Relaxed structures: P63/mmc MoSe2(0001) on Pnma SrCO3(001)

6 cells of MoSe2(0001) on 2 of SrCO3(001), with [1-100] along [100]; the film is strained by +3.2% and +2.9% in the plane and −1.4% along its normal. The learned potential PET-MAD placed the film on the substrate, for up to three pairs of terminations. DFT then relaxed up to 6 Å on each side of the interface, with the rest of the substrate held and the rest of the film rigid, and the same atoms of each slab alone.

The interface (20 C, 24 Mo, 60 O, 48 Se and 20 Sr atoms), relaxed in r2SCAN+rVV10:
172
Lattice="0 5.9142 0 -10.2148 0 0 0 0 60.48" pbc="T T F"
O -6.387 0.753 7.673
O -1.279 0.753 7.673
Sr -8.938 1.605 7.913
Sr -3.83 1.605 7.913
O -7.508 3.472 8.522
O -5.261 3.467 8.525
O -2.401 3.472 8.522
O -0.154 3.467 8.525
C -6.385 0.563 8.931
C -1.278 0.563 8.931
C -6.385 3.491 9.143
C -1.278 3.491 9.143
O -7.493 0.512 9.6
O -5.275 0.505 9.596
O -2.386 0.512 9.6
O -0.167 0.505 9.596
O -6.386 3.569 10.438
O -1.278 3.569 10.438
Sr -8.938 4.474 10.481
Sr -3.831 4.474 10.481
Sr -6.383 1.447 11.869
Sr -1.276 1.447 11.869
O -8.938 2.358 11.908
O -3.831 2.358 11.908
O -10.056 5.388 12.688
O -7.82 5.388 12.688
O -4.949 5.388 12.688
O -2.712 5.388 12.688
C -8.938 2.432 13.19
C -3.831 2.432 13.19
C -8.938 5.389 13.339
C -3.831 5.389 13.339
O -10.056 2.431 13.84
O -7.82 2.431 13.84
O -4.949 2.431 13.84
O -2.712 2.431 13.84
O -8.938 5.327 14.628
O -3.831 5.327 14.628
Sr -6.384 4.395 14.663
Sr -1.277 4.395 14.663
O -6.384 0.587 16.105
O -1.277 0.587 16.105
Sr -8.938 1.519 16.069
Sr -3.831 1.519 16.069
O -7.503 3.483 16.892
O -5.266 3.483 16.892
O -2.395 3.483 16.892
O -0.158 3.483 16.892
C -6.384 0.525 17.394
C -1.277 0.525 17.394
C -6.384 3.482 17.542
C -1.277 3.482 17.542
O -7.503 0.526 18.044
O -5.266 0.526 18.044
O -2.395 0.526 18.044
O -0.158 0.526 18.044
O -6.384 3.544 18.831
O -1.277 3.544 18.831
Sr -8.938 4.476 18.866
Sr -3.831 4.476 18.866
Sr -6.384 1.438 20.273
Sr -1.277 1.438 20.273
O -8.938 2.37 20.308
O -3.831 2.37 20.308
O -10.056 5.388 21.095
O -7.82 5.388 21.095
O -4.949 5.388 21.095
O -2.712 5.388 21.095
C -8.938 2.432 21.597
C -3.831 2.432 21.597
C -8.938 5.389 21.745
C -3.831 5.389 21.745
O -10.056 2.431 22.247
O -7.82 2.431 22.247
O -4.949 2.431 22.247
O -2.712 2.431 22.247
O -8.938 5.321 23.029
O -3.831 5.321 23.029
Sr -6.384 4.404 23.08
Sr -1.278 4.407 23.076
O -6.385 0.6 24.531
O -1.277 0.604 24.521
Sr -8.939 1.513 24.47
Sr -3.83 1.513 24.471
O -7.495 3.466 25.318
O -5.271 3.468 25.319
O -2.392 3.478 25.313
O -0.166 3.476 25.311
C -6.385 0.538 25.83
C -1.277 0.545 25.821
C -6.383 3.511 25.984
C -1.279 3.531 25.975
O -7.509 0.522 26.448
O -5.26 0.523 26.446
O -2.403 0.531 26.437
O -0.152 0.53 26.437
Sr -8.936 4.548 27.039
Sr -3.834 4.55 27.047
O -6.384 3.68 27.247
O -1.278 3.717 27.235
Se -8.023 2.534 30.071
Se -4.596 2.534 30.07
Se -1.2 2.528 30.083
Se -9.725 5.499 30.105
Se -6.31 5.5 30.063
Se -2.891 5.498 30.1
Mo -9.72 1.559 31.715
Mo -6.31 1.55 31.688
Mo -2.897 1.557 31.712
Mo -8.002 4.507 31.702
Mo -4.614 4.509 31.7
Mo -1.202 4.489 31.715
Se -8.003 2.539 33.325
Se -4.614 2.539 33.322
Se -1.202 2.533 33.348
Se -9.708 5.489 33.33
Se -6.308 5.501 33.323
Se -2.91 5.49 33.33
Se -9.714 1.548 36.538
Se -6.309 1.548 36.538
Se -2.904 1.548 36.538
Se -8.011 4.505 36.538
Se -4.606 4.505 36.538
Se -1.201 4.505 36.538
Mo -8.011 2.535 38.167
Mo -4.606 2.535 38.167
Mo -1.201 2.535 38.167
Mo -9.714 5.492 38.167
Mo -6.309 5.492 38.167
Mo -2.904 5.492 38.167
Se -9.714 1.548 39.796
Se -6.309 1.548 39.796
Se -2.904 1.548 39.796
Se -8.011 4.505 39.796
Se -4.607 4.505 39.796
Se -1.202 4.505 39.796
Se -8.012 2.535 43.01
Se -4.607 2.535 43.01
Se -1.202 2.535 43.01
Se -9.714 5.493 43.01
Se -6.309 5.493 43.01
Se -2.904 5.493 43.01
Mo -9.714 1.549 44.64
Mo -6.309 1.549 44.64
Mo -2.904 1.549 44.64
Mo -8.011 4.506 44.64
Mo -4.607 4.506 44.64
Mo -1.202 4.506 44.64
Se -8.012 2.535 46.269
Se -4.607 2.535 46.269
Se -1.202 2.535 46.269
Se -9.714 5.492 46.269
Se -6.31 5.492 46.269
Se -2.905 5.492 46.269
Se -9.712 1.545 49.499
Se -6.307 1.545 49.499
Se -2.902 1.545 49.499
Se -8.01 4.502 49.499
Se -4.605 4.502 49.499
Se -1.2 4.502 49.499
Mo -8.008 2.533 51.117
Mo -4.604 2.533 51.117
Mo -1.199 2.533 51.117
Mo -9.711 5.49 51.117
Mo -6.306 5.49 51.117
Mo -2.901 5.49 51.117
Se -9.71 1.546 52.741
Se -6.305 1.546 52.741
Se -2.9 1.546 52.741
Se -8.007 4.503 52.741
Se -4.602 4.503 52.741
Se -1.197 4.503 52.741

The strained slab of P63/mmc MoSe2(0001) alone (24 Mo and 48 Se atoms), relaxed in r2SCAN+rVV10:
72
Lattice="0 5.9142 0 -10.2148 0 0 0 0 35.84" pbc="T T F"
Se -8.018 2.528 6.586
Se -4.613 2.528 6.586
Se -1.208 2.528 6.586
Se -9.721 5.485 6.586
Se -6.316 5.486 6.586
Se -2.91 5.485 6.586
Mo -9.72 1.541 8.209
Mo -6.316 1.542 8.209
Mo -2.91 1.541 8.209
Mo -8.018 4.499 8.209
Mo -4.613 4.499 8.209
Mo -1.208 4.499 8.209
Se -8.018 2.528 9.833
Se -4.613 2.528 9.833
Se -1.208 2.528 9.833
Se -9.72 5.485 9.833
Se -6.316 5.485 9.833
Se -2.91 5.485 9.833
Se -9.719 1.529 13.054
Se -6.314 1.529 13.054
Se -2.909 1.529 13.054
Se -8.017 4.486 13.054
Se -4.612 4.486 13.054
Se -1.207 4.486 13.054
Mo -8.017 2.515 14.684
Mo -4.612 2.515 14.684
Mo -1.207 2.515 14.684
Mo -9.719 5.473 14.684
Mo -6.314 5.473 14.684
Mo -2.909 5.473 14.684
Se -9.72 1.528 16.312
Se -6.315 1.528 16.312
Se -2.91 1.528 16.312
Se -8.017 4.486 16.312
Se -4.612 4.486 16.312
Se -1.207 4.486 16.312
Se -8.017 2.516 19.527
Se -4.612 2.516 19.527
Se -1.207 2.516 19.527
Se -9.72 5.473 19.527
Se -6.315 5.473 19.527
Se -2.91 5.473 19.527
Mo -9.72 1.529 21.156
Mo -6.314 1.529 21.156
Mo -2.91 1.529 21.156
Mo -8.017 4.486 21.156
Mo -4.612 4.486 21.156
Mo -1.207 4.486 21.156
Se -8.018 2.515 22.786
Se -4.613 2.515 22.786
Se -1.208 2.515 22.786
Se -9.72 5.472 22.786
Se -6.315 5.472 22.786
Se -2.91 5.472 22.786
Se -9.718 1.525 26.015
Se -6.313 1.525 26.015
Se -2.908 1.525 26.015
Se -8.015 4.482 26.015
Se -4.61 4.482 26.015
Se -1.205 4.482 26.015
Mo -8.014 2.513 27.634
Mo -4.609 2.513 27.634
Mo -1.204 2.513 27.634
Mo -9.716 5.47 27.634
Mo -6.311 5.47 27.634
Mo -2.907 5.47 27.634
Se -9.715 1.527 29.257
Se -6.31 1.527 29.257
Se -2.905 1.527 29.257
Se -8.013 4.484 29.257
Se -4.608 4.484 29.257
Se -1.203 4.484 29.257
